Relaxed structures from a DFT study of interstitial H near the interface of nitrided SiO2 on 4H-SiC(11-20)

They can include metastable forms and reference structures, such as a clean host or a free molecule. Learned potentials proposed many of the starting structures, and made any amorphous part.

A periodic cell (C68H5N12O60Si107, charge +1), relaxed in r2SCAN:
252
Lattice="10.6618 0 0 0 10.0772 0 0.2082 1.0451 27.3764" pbc="T T T"
Si 2.631 0.179 0.618
C 2.721 2.139 0.567
Si 8.012 0.406 0.75
Si 0.945 2.889 0.654
Si 9.95 5.396 0.707
Si 6.191 7.825 0.728
C 6.3 9.697 0.713
Si 6.268 2.86 0.794
Si 4.586 5.295 0.791
Si 0.929 7.851 0.79
N 7.855 2.158 0.913
N 6.211 4.614 0.902
N 0.874 4.652 0.86
N 4.618 7.048 0.912
N 10.003 7.146 0.909
N 1.001 9.614 0.86
C 0.04 2.135 2.143
C 8.931 4.674 2.134
C 3.616 9.666 2.138
Si 0.073 0.246 2.188
Si 5.374 0.271 2.216
Si 3.583 2.753 2.217
Si 8.91 2.784 2.19
C 3.581 4.649 2.228
Si 1.818 5.28 2.217
Si 7.161 5.291 2.211
C 1.871 7.161 2.23
C 7.201 7.178 2.161
Si 3.642 7.76 2.223
Si 8.975 7.807 2.198
C 8.96 9.708 2.171
C 5.347 2.154 2.253
Si 2.717 0.226 3.727
C 2.693 2.125 3.737
Si 0.917 2.759 3.738
Si 9.82 5.29 3.742
Si 6.295 7.806 3.748
C 6.284 9.698 3.74
Si 8.067 0.255 3.752
C 8.062 2.158 3.76
Si 6.27 2.774 3.776
C 0.933 4.652 3.758
C 6.283 4.668 3.769
Si 4.493 5.281 3.776
C 4.514 7.182 3.777
C 9.827 7.191 3.761
Si 0.954 7.801 3.77
C 0.937 9.693 3.752
Si 0.059 0.246 5.298
Si 5.392 0.246 5.287
C 0.049 2.14 5.287
C 5.38 2.141 5.3
Si 3.599 2.757 5.289
Si 8.938 2.768 5.303
C 3.602 4.647 5.301
C 8.937 4.657 5.285
Si 1.825 5.279 5.299
Si 7.162 5.29 5.303
C 1.839 7.177 5.3
C 7.173 7.184 5.287
Si 3.618 7.803 5.305
Si 8.947 7.807 5.301
C 3.612 9.692 5.277
C 8.944 9.695 5.291
C 2.716 2.139 6.833
C 8.047 2.143 6.84
Si 0.94 2.762 6.831
Si 6.27 2.767 6.837
C 0.941 4.651 6.836
C 6.273 4.656 6.838
Si 4.495 5.282 6.839
Si 9.829 5.286 6.83
C 4.502 7.179 6.842
C 9.834 7.18 6.834
Si 0.949 7.802 6.836
Si 6.278 7.805 6.828
C 0.946 9.691 6.839
C 6.276 9.693 6.826
Si 2.721 10.322 6.829
Si 8.054 10.325 6.833
C 5.381 2.142 8.369
C 10.714 2.138 8.372
Si 3.605 2.764 8.378
Si 8.937 2.763 8.38
C 3.606 4.653 8.375
C 8.939 4.651 8.37
Si 1.83 5.282 8.372
Si 7.164 5.287 8.372
C 1.839 7.177 8.368
C 7.17 7.18 8.361
Si 3.614 7.804 8.379
Si 8.946 7.802 8.369
C 3.61 9.693 8.373
C 8.944 9.691 8.372
Si 5.387 10.325 8.363
Si 10.72 10.321 8.384
C 2.713 2.139 9.926
C 8.044 2.139 9.923
Si 0.934 2.757 9.915
Si 6.267 2.767 9.904
C 0.939 4.646 9.91
C 6.274 4.655 9.91
Si 4.499 5.285 9.909
Si 9.825 5.278 9.91
C 4.51 7.182 9.919
C 9.84 7.174 9.902
Si 0.956 7.798 9.904
Si 6.287 7.805 9.898
C 0.949 9.688 9.935
C 6.279 9.693 9.895
Si 2.724 10.32 9.921
Si 8.057 10.322 9.912
C 5.384 2.151 11.438
C 3.621 4.66 11.449
Si 1.835 5.27 11.439
Si 7.152 5.289 11.446
C 1.851 7.177 11.43
C 7.178 7.186 11.43
Si 8.966 7.802 11.437
Si 5.4 10.326 11.426
C 10.707 2.132 11.455
Si 8.922 2.749 11.473
Si 3.595 2.768 11.467
C 8.925 4.643 11.457
Si 3.631 7.802 11.463
C 3.613 9.699 11.47
C 8.942 9.694 11.455
Si 10.72 10.311 11.486
Si 0.894 2.723 13.022
Si 6.254 2.772 12.992
C 0.934 4.627 12.99
C 6.267 4.662 13.027
Si 4.484 5.293 13.009
Si 9.847 5.285 12.963
C 4.555 7.175 13.038
C 9.89 7.172 12.972
Si 0.998 7.79 12.985
Si 6.321 7.8 12.988
C 6.295 9.695 12.97
Si 2.709 10.339 13.017
Si 8.072 10.3 13.02
C 2.669 2.146 13.053
C 8.022 2.127 13.054
C 0.954 9.678 13.091
N 10.579 2.005 14.342
N 5.23 2.143 14.277
N 3.496 4.628 14.331
N 2.014 7.108 14.259
N 7.324 7.14 14.292
Si 1.885 5.372 14.42
Si 8.938 7.818 14.447
N 9.01 9.581 14.365
Si 5.35 10.457 14.386
Si 8.993 2.764 14.546
Si 3.647 2.875 14.475
Si 7.244 5.381 14.466
Si 3.588 7.826 14.499
C 3.652 9.691 14.499
C 8.999 4.667 14.552
Si 10.598 10.329 14.565
H 3.14 10.051 15.402
O 6.341 10.105 15.611
O 0.921 5.153 15.746
H 8.415 2.276 15.82
O 6.466 4.926 15.815
O 9.641 7.109 15.767
Si 9.981 5.499 15.906
O 3.149 2.527 16.012
O 4.161 7.34 15.951
O 0.437 9.886 16.093
O 4.162 4.699 17.156
Si 5.751 5.055 17.232
Si 6.404 10.017 17.187
Si 3.348 3.33 17.415
O 9.539 5.043 17.411
Si 4.662 7.602 17.456
O 7.78 9.324 17.628
O 5.152 9.126 17.685
Si 0.536 9.957 17.712
O 6.439 1.411 17.806
O 5.866 6.57 17.778
O 0.414 1.427 18.141
O 1.912 3.588 18.1
O 6.419 4.008 18.264
O 1.955 9.403 18.269
O 4.23 2.509 18.517
O 3.486 7.343 18.549
O 10.1 9.142 18.613
Si 5.839 2.573 18.72
Si 0.962 2.651 19.007
Si 9.858 4.981 18.975
Si 8.542 9.29 19.037
O 0.452 5.992 19.325
Si 2.774 8.537 19.355
O 10.334 3.518 19.465
O 8.626 5.465 19.918
O 7.964 8.022 19.857
O 8.269 10.59 19.977
O 3.881 9.418 20.118
O 6.306 2.346 20.24
O 1.835 2.18 20.288
O 1.811 7.887 20.525
Si 0.656 6.814 20.674
Si 8.431 6.819 20.798
Si 7.199 1.217 20.975
O 9.933 7.266 21.329
Si 4.544 9.837 21.527
O 6.132 10.17 21.48
Si 2.343 1.861 21.767
H 1.861 5.051 21.839
O 3.758 1.117 21.937
O 1.087 5.649 21.934
O 7.458 6.6 22.05
O 8.043 1.972 22.142
O 1.175 0.99 22.478
O 2.554 3.269 22.605
O 4.283 8.614 22.553
O 9.645 4.136 22.665
O 6.965 4.221 22.98
Si 8.276 3.271 23.075
Si 10.749 5.123 23.297
Si 6.816 5.805 23.324
O 5.283 6.329 23.56
Si 4.93 7.912 23.86
O 10.171 6.414 23.989
O 6.39 8.549 24.054
Si 1.017 10.837 24.077
Si 2.317 3.4 24.23
O 1.192 4.56 24.293
O 10.127 10.745 24.435
O 1.904 9.586 24.525
O 8.593 2.81 24.594
O 7.692 5.999 24.678
O 1.659 2.06 24.809
O 8.872 8.297 25.047
O 7.547 10.556 25.005
O 3.609 3.767 25.086
O 3.999 8.236 25.147
Si 8.891 1.345 25.218
Si 9.074 6.706 25.156
Si 7.411 8.97 25.209
Si 2.841 9.185 25.792
Si 4.048 4.003 26.64
O 9.543 6.144 26.586
O 6.893 8.418 26.623
O 3.382 10.508 26.615
O 9.168 1.311 26.794
O 5.599 3.483 26.832
H 0.412 3.623 26.791
O 4.113 5.631 26.848
O 1.872 8.377 26.8
H 5.967 11.094 27.202

A periodic cell (C68H5N12O60Si107, charge -1), relaxed in r2SCAN:
252
Lattice="10.6618 0 0 0 10.0772 0 0.2082 1.0451 27.3764" pbc="T T T"
Si 2.591 0.226 0.641
C 2.695 2.168 0.609
Si 7.967 0.391 0.708
Si 0.927 2.909 0.657
Si 9.93 5.409 0.67
Si 6.168 7.825 0.707
C 6.251 9.699 0.721
Si 6.249 2.864 0.792
Si 4.562 5.302 0.778
Si 0.919 7.877 0.782
N 7.835 2.15 0.911
N 6.187 4.616 0.912
N 0.854 4.668 0.872
N 4.599 7.048 0.94
N 9.994 7.157 0.909
N 0.967 9.641 0.888
C 8.911 4.684 2.126
Si 0.038 0.263 2.192
Si 5.34 0.28 2.213
C 10.677 2.151 2.157
Si 3.56 2.773 2.223
Si 8.886 2.791 2.177
C 3.56 4.666 2.236
Si 1.797 5.299 2.214
Si 7.142 5.304 2.201
C 1.848 7.179 2.244
C 7.18 7.19 2.167
Si 3.619 7.774 2.222
Si 8.955 7.816 2.18
C 3.583 9.683 2.161
C 8.928 9.719 2.16
C 5.325 2.166 2.265
Si 2.692 0.239 3.732
Si 8.042 0.266 3.736
Si 0.896 2.774 3.737
Si 9.798 5.301 3.727
Si 6.277 7.816 3.739
C 6.261 9.709 3.744
C 2.671 2.139 3.751
C 8.04 2.169 3.762
Si 6.249 2.786 3.774
C 0.913 4.666 3.764
C 6.264 4.68 3.772
Si 4.474 5.298 3.77
C 4.495 7.197 3.785
C 9.806 7.203 3.76
Si 0.933 7.814 3.768
C 0.909 9.708 3.765
Si 5.373 0.257 5.284
Si 10.699 0.258 5.299
C 5.361 2.153 5.306
C 10.691 2.153 5.295
Si 3.579 2.77 5.29
Si 8.918 2.78 5.297
C 3.585 4.661 5.305
C 8.919 4.669 5.284
Si 1.807 5.293 5.295
Si 7.144 5.302 5.297
C 1.821 7.19 5.305
C 7.155 7.196 5.29
Si 3.6 7.816 5.304
Si 8.929 7.818 5.292
C 3.592 9.705 5.287
C 8.922 9.708 5.288
C 2.699 2.151 6.839
C 8.03 2.155 6.842
Si 0.922 2.775 6.83
Si 6.253 2.778 6.835
C 0.925 4.663 6.838
C 6.258 4.667 6.84
Si 4.479 5.294 6.836
Si 9.813 5.297 6.824
C 4.487 7.191 6.844
C 9.819 7.192 6.833
Si 0.933 7.814 6.834
Si 6.263 7.816 6.823
C 0.928 9.703 6.845
C 6.259 9.704 6.827
Si 2.704 10.334 6.83
Si 8.036 10.337 6.827
C 10.699 2.149 8.375
C 5.366 2.153 8.37
Si 3.59 2.775 8.378
Si 8.922 2.774 8.378
C 3.593 4.664 8.376
C 8.925 4.663 8.37
Si 1.816 5.294 8.37
Si 7.151 5.298 8.369
C 1.825 7.189 8.368
C 7.157 7.191 8.359
Si 3.601 7.815 8.377
Si 8.933 7.813 8.365
C 3.596 9.705 8.375
C 8.93 9.703 8.371
Si 5.373 10.336 8.361
Si 10.706 10.333 8.384
C 2.701 2.15 9.928
C 8.032 2.15 9.923
Si 0.921 2.768 9.916
Si 6.255 2.778 9.902
C 0.928 4.657 9.909
C 6.263 4.666 9.908
Si 4.488 5.295 9.907
Si 9.813 5.289 9.909
C 4.5 7.193 9.916
C 9.829 7.185 9.9
Si 0.945 7.809 9.903
Si 6.277 7.815 9.895
C 0.936 9.699 9.935
C 6.268 9.703 9.891
Si 2.712 10.331 9.922
Si 8.046 10.333 9.911
C 5.374 2.161 11.434
C 3.612 4.67 11.446
Si 1.826 5.28 11.439
Si 7.144 5.299 11.445
C 1.842 7.188 11.425
C 7.171 7.195 11.425
Si 8.959 7.812 11.436
Si 5.392 10.336 11.423
C 10.696 2.142 11.455
Si 3.584 2.778 11.469
Si 8.912 2.759 11.474
C 8.917 4.654 11.457
Si 3.624 7.812 11.46
C 3.604 9.709 11.468
C 8.933 9.704 11.453
Si 10.711 10.321 11.488
Si 0.885 2.733 13.024
Si 6.246 2.783 12.99
C 0.927 4.637 12.986
C 6.262 4.673 13.022
Si 4.477 5.301 13.007
Si 9.84 5.295 12.969
C 4.549 7.184 13.023
C 9.884 7.182 12.967
Si 0.992 7.8 12.984
Si 6.315 7.809 12.985
C 6.288 9.703 12.959
Si 2.702 10.348 13.02
Si 8.066 10.309 13.024
C 8.014 2.137 13.053
C 2.661 2.156 13.052
C 0.948 9.689 13.087
N 2.012 7.117 14.248
N 10.571 2.014 14.336
N 5.221 2.153 14.265
N 3.49 4.636 14.321
N 7.32 7.147 14.284
Si 1.881 5.381 14.421
N 9.011 9.588 14.359
Si 5.348 10.466 14.382
Si 3.641 2.883 14.483
Si 7.24 5.387 14.473
Si 3.59 7.831 14.493
Si 8.934 7.826 14.451
C 3.649 9.697 14.495
Si 8.988 2.776 14.55
C 8.998 4.678 14.555
Si 10.602 10.337 14.578
H 3.143 10.051 15.404
O 6.367 10.125 15.574
O 0.921 5.16 15.736
H 8.407 2.282 15.817
O 6.457 4.917 15.804
O 9.643 7.113 15.757
Si 9.981 5.502 15.934
O 4.191 7.318 15.909
O 3.151 2.522 16.007
O 0.468 9.896 16.078
O 4.17 4.67 17.142
Si 5.753 5.038 17.239
Si 6.431 10.006 17.158
Si 3.362 3.302 17.437
O 9.559 5.043 17.421
Si 4.663 7.593 17.433
O 5.164 9.117 17.604
O 7.803 9.295 17.555
Si 0.567 9.952 17.721
O 6.464 1.405 17.76
O 5.868 6.559 17.751
O 0.417 1.421 18.133
O 1.933 3.546 18.111
O 6.435 3.987 18.246
O 1.995 9.42 18.257
O 4.267 2.474 18.501
O 3.462 7.332 18.471
O 10.109 9.103 18.537
Si 5.876 2.544 18.719
Si 0.976 2.625 19.044
Si 9.923 5.005 19.004
Si 8.554 9.229 18.985
O 0.489 6.025 19.304
O 10.355 3.513 19.449
Si 2.798 8.517 19.358
O 7.919 7.967 19.759
O 8.675 5.467 19.924
O 8.287 10.542 19.894
O 3.992 9.337 20.051
O 6.367 2.306 20.215
O 1.837 2.101 20.295
O 1.831 7.903 20.496
Si 0.708 6.779 20.736
Si 8.485 6.849 20.779
Si 7.257 1.161 20.95
O 9.954 7.428 21.186
Si 4.601 9.732 21.516
O 6.187 10.133 21.454
Si 2.365 1.771 21.783
O 3.77 1.004 21.863
O 1.048 5.684 21.879
O 8.176 1.894 22.059
O 7.569 6.608 22.055
O 1.169 0.919 22.481
O 4.339 8.535 22.509
O 2.632 3.114 22.652
O 9.804 4.012 22.698
O 7.122 4.158 22.798
Si 8.404 3.206 23.002
Si 0.234 5.14 23.176
Si 6.878 5.714 23.251
O 5.333 6.057 23.434
H 3.289 6.892 23.893
Si 4.614 7.582 23.855
O 10.19 6.345 23.956
O 6.242 8.167 24.092
Si 0.968 10.815 24.081
Si 2.294 3.366 24.213
O 1.282 4.602 24.271
O 10.079 10.607 24.42
O 8.529 2.661 24.53
O 1.906 9.622 24.576
O 7.739 5.789 24.651
O 1.505 2.086 24.813
O 7.451 10.373 24.886
O 8.768 8.167 24.993
Si 8.781 1.18 25.122
O 3.583 3.643 25.134
Si 9.072 6.594 25.081
Si 7.264 8.775 25.117
O 4.178 8.504 25.283
Si 2.896 9.264 25.807
Si 4.022 3.986 26.636
O 9.542 6.122 26.573
O 9.03 1.217 26.724
O 6.912 8.385 26.659
O 3.345 10.627 26.653
H 0.391 3.629 26.804
O 1.921 8.442 26.837
O 5.573 3.47 26.859
O 4.092 5.617 26.854
H 5.922 11.079 27.2

A periodic cell (C68H5N12O60Si107, net moment 1 μB), relaxed in r2SCAN:
252
Lattice="10.6618 0 0 0 10.0772 0 0.2082 1.0451 27.3764" pbc="T T T"
Si 2.631 0.177 0.616
C 2.72 2.136 0.577
Si 8.012 0.402 0.74
Si 0.945 2.884 0.651
Si 9.949 5.388 0.693
Si 6.195 7.818 0.723
C 6.299 9.691 0.714
Si 6.263 2.856 0.793
Si 4.584 5.29 0.791
Si 0.934 7.845 0.786
N 7.849 2.153 0.92
N 0.874 4.646 0.867
N 6.208 4.609 0.91
N 4.621 7.042 0.921
N 10.008 7.139 0.911
N 1.002 9.608 0.866
C 0.037 2.13 2.146
C 8.931 4.67 2.135
C 3.615 9.663 2.143
Si 0.071 0.241 2.185
Si 5.372 0.266 2.213
Si 3.579 2.748 2.216
Si 8.907 2.78 2.188
C 3.58 4.645 2.234
Si 1.816 5.276 2.217
Si 7.161 5.287 2.21
C 1.871 7.157 2.235
C 7.201 7.174 2.165
Si 3.642 7.756 2.223
Si 8.976 7.801 2.193
C 8.958 9.703 2.171
C 5.344 2.149 2.257
Si 2.716 0.221 3.726
Si 8.066 0.25 3.748
C 2.69 2.121 3.741
Si 0.914 2.755 3.736
Si 9.818 5.285 3.739
Si 6.295 7.801 3.746
C 6.283 9.693 3.742
C 8.06 2.153 3.763
Si 6.267 2.769 3.776
C 0.931 4.647 3.762
C 6.281 4.663 3.772
Si 4.491 5.277 3.776
C 4.513 7.178 3.78
C 9.826 7.186 3.763
Si 0.953 7.796 3.769
C 0.935 9.689 3.755
Si 0.057 0.242 5.297
Si 5.39 0.241 5.286
C 0.046 2.135 5.29
C 5.378 2.137 5.302
Si 3.596 2.753 5.289
Si 8.935 2.764 5.302
C 3.6 4.643 5.304
C 8.935 4.653 5.287
Si 1.823 5.275 5.299
Si 7.16 5.285 5.303
C 1.837 7.173 5.303
C 7.171 7.18 5.29
Si 3.616 7.799 5.305
Si 8.946 7.802 5.299
C 3.61 9.688 5.279
C 8.941 9.691 5.292
C 2.713 2.135 6.835
C 8.044 2.139 6.842
Si 0.936 2.758 6.831
Si 6.266 2.763 6.838
C 0.938 4.647 6.838
C 6.27 4.652 6.84
Si 4.492 5.278 6.84
Si 9.826 5.282 6.83
C 4.5 7.175 6.843
C 9.832 7.176 6.835
Si 0.947 7.798 6.836
Si 6.277 7.801 6.827
C 0.943 9.687 6.841
C 6.274 9.689 6.827
Si 2.719 10.318 6.829
Si 8.051 10.322 6.832
C 5.377 2.138 8.369
C 10.71 2.134 8.373
Si 3.601 2.76 8.379
Si 8.933 2.759 8.382
C 3.603 4.649 8.376
C 8.935 4.648 8.371
Si 1.826 5.279 8.374
Si 7.161 5.283 8.374
C 1.836 7.174 8.369
C 7.167 7.176 8.361
Si 3.611 7.8 8.379
Si 8.944 7.798 8.37
C 3.607 9.69 8.373
C 8.941 9.688 8.373
Si 5.384 10.321 8.364
Si 10.717 10.318 8.385
C 2.709 2.135 9.927
C 8.04 2.136 9.924
Si 0.929 2.754 9.917
Si 6.263 2.763 9.905
C 0.935 4.643 9.911
C 6.27 4.652 9.911
Si 4.495 5.281 9.911
Si 9.82 5.275 9.913
C 4.507 7.178 9.918
C 9.836 7.171 9.903
Si 0.953 7.795 9.905
Si 6.284 7.801 9.899
C 0.944 9.684 9.936
C 6.276 9.689 9.894
Si 2.72 10.316 9.923
Si 8.053 10.319 9.913
C 5.379 2.148 11.437
C 3.616 4.657 11.449
Si 1.83 5.267 11.443
C 1.847 7.174 11.429
C 7.175 7.182 11.429
Si 8.962 7.799 11.439
Si 5.396 10.323 11.427
C 10.702 2.128 11.456
Si 8.917 2.746 11.476
Si 3.59 2.765 11.47
C 8.921 4.64 11.459
Si 7.148 5.286 11.45
Si 3.628 7.799 11.462
C 3.609 9.696 11.47
C 8.938 9.691 11.456
Si 10.715 10.308 11.49
Si 0.888 2.72 13.025
Si 6.248 2.77 12.994
C 0.928 4.625 12.99
C 6.263 4.66 13.029
Si 4.478 5.289 13.011
Si 9.841 5.282 12.97
C 4.55 7.172 13.029
C 9.885 7.17 12.971
Si 0.993 7.788 12.986
Si 6.316 7.797 12.988
C 6.291 9.692 12.966
Si 2.703 10.336 13.02
Si 8.068 10.297 13.024
C 2.664 2.143 13.053
C 8.017 2.125 13.055
C 0.948 9.676 13.092
N 10.572 2.003 14.34
N 5.222 2.141 14.272
N 3.489 4.624 14.326
N 2.011 7.104 14.253
N 7.32 7.137 14.289
Si 1.878 5.369 14.425
N 9.007 9.578 14.363
Si 5.345 10.454 14.386
Si 3.64 2.872 14.484
Si 7.237 5.378 14.478
Si 3.586 7.82 14.493
Si 8.933 7.816 14.451
C 3.648 9.685 14.497
Si 8.988 2.764 14.551
C 8.994 4.667 14.557
Si 10.597 10.327 14.579
H 3.138 10.041 15.402
O 6.345 10.108 15.598
O 0.914 5.152 15.743
H 8.408 2.27 15.819
O 6.455 4.924 15.819
O 9.64 7.108 15.762
Si 9.973 5.496 15.927
O 4.178 7.314 15.92
O 3.139 2.517 16.011
O 0.44 9.891 16.096
O 4.149 4.675 17.143
Si 5.733 5.041 17.242
Si 6.389 10.005 17.18
Si 3.329 3.314 17.429
O 9.525 5.043 17.416
Si 4.632 7.586 17.444
O 5.129 9.111 17.641
O 7.767 9.321 17.604
Si 0.527 9.961 17.731
O 6.408 1.402 17.791
O 5.836 6.557 17.78
O 0.386 1.433 18.14
O 1.893 3.569 18.097
O 6.402 3.989 18.262
O 1.949 9.421 18.284
O 4.215 2.494 18.522
O 3.419 7.321 18.477
O 10.074 9.132 18.584
Si 5.824 2.555 18.729
Si 0.936 2.652 19.028
Si 9.859 5.011 18.996
Si 8.521 9.268 19.026
O 0.419 6.037 19.314
Si 2.737 8.491 19.357
O 10.31 3.528 19.455
O 7.88 8.012 19.814
O 8.604 5.479 19.917
O 8.262 10.579 19.956
O 3.934 9.296 20.081
O 6.3 2.32 20.238
O 1.803 2.148 20.291
O 1.78 7.887 20.517
Si 0.648 6.768 20.746
Si 8.422 6.849 20.784
Si 7.2 1.192 20.974
O 9.892 7.386 21.243
Si 4.556 9.769 21.49
O 6.141 10.131 21.462
O 3.746 1.035 21.848
Si 2.348 1.825 21.762
O 1.015 5.672 21.89
O 7.457 6.607 22.048
O 8.043 1.945 22.139
O 1.179 0.958 22.488
O 2.646 3.158 22.639
O 9.66 4.101 22.645
O 4.303 8.584 22.559
O 6.987 4.203 22.962
Si 8.311 3.261 23.052
Si 10.825 5.132 23.164
Si 6.835 5.783 23.312
O 5.303 6.298 23.58
H 2.576 6.729 23.658
Si 4.94 7.877 23.862
O 10.175 6.352 23.974
O 6.403 8.517 24.061
Si 1.03 10.828 24.085
Si 2.31 3.381 24.206
O 1.175 4.511 24.252
O 1.923 9.575 24.538
O 10.142 10.708 24.456
O 8.587 2.777 24.581
O 7.693 5.969 24.684
O 1.66 2.042 24.836
O 7.565 10.514 25.025
O 3.59 3.756 25.101
Si 9.101 6.649 25.124
O 8.891 8.249 25.059
Si 8.899 1.324 25.207
O 4.044 8.248 25.174
Si 7.435 8.925 25.207
Si 2.862 9.178 25.792
Si 4.038 3.998 26.632
O 9.544 6.119 26.589
O 6.908 8.396 26.635
O 3.394 10.502 26.632
O 9.17 1.314 26.795
O 5.591 3.479 26.841
H 0.41 3.618 26.792
O 1.896 8.372 26.813
O 4.108 5.627 26.858
H 5.968 11.083 27.2
